Relaxed structures from a DFT study of the gas-phase reaction HfCl4 + SiH(OSiH3)3 → Hf(Si(OSiH3)3)Cl3 + HCl; second reactant: a molecular model of a hydride, surface modeled: silica

They can include metastable forms and fragments. Learned potentials proposed many of the starting structures.

A free molecule (3 Cl, 9 H, 1 Hf, 3 O and 4 Si atoms, singlet), relaxed in ωB97X-D3(BJ):
20
pbc="F F F"
Hf 2.318 0.297 0.917
Cl 3.522 -1.105 -0.508
Cl 2.022 -0.809 2.926
Cl 2.933 2.501 1.372
Si -0.645 -2.141 -1.617
H -1.913 -2.071 -2.384
H -0.336 -3.55 -1.279
H 0.457 -1.574 -2.442
O -0.782 -1.281 -0.22
Si -0.287 0.219 0.227
O -1.322 0.75 1.364
Si -2.366 0.043 2.425
H -3.565 -0.46 1.709
H -2.77 1.072 3.412
H -1.698 -1.086 3.121
O -0.433 1.208 -1.104
Si 0.869 1.868 -1.831
H 0.952 1.483 -3.256
H 0.933 3.334 -1.651
H 2.112 1.304 -1.179

The reactants' complex (4 Cl, 10 H, 1 Hf, 3 O and 4 Si atoms, singlet), relaxed in ωB97X-D3(BJ):
22
pbc="F F F"
Hf 1.516 1.349 0.892
Cl 3.204 0.491 2.276
Cl 0.187 2.332 2.625
Cl 2.033 -0.064 -1.006
Cl 2.175 3.352 -0.135
Si 0.614 -1.887 2.093
H 1.805 -2.401 1.394
H 0.862 -1.579 3.513
H -0.541 -2.806 1.935
O 0.131 -0.454 1.337
Si -1.161 -0.038 0.39
H -2.37 0.198 1.178
O -0.525 1.373 -0.199
Si -0.937 2.394 -1.481
H -1.032 3.764 -0.945
H -2.257 1.906 -1.948
H 0.088 2.253 -2.53
O -1.445 -1.109 -0.759
Si -0.72 -2.06 -1.916
H 0.376 -2.831 -1.288
H -0.23 -1.204 -3.017
H -1.773 -2.979 -2.408
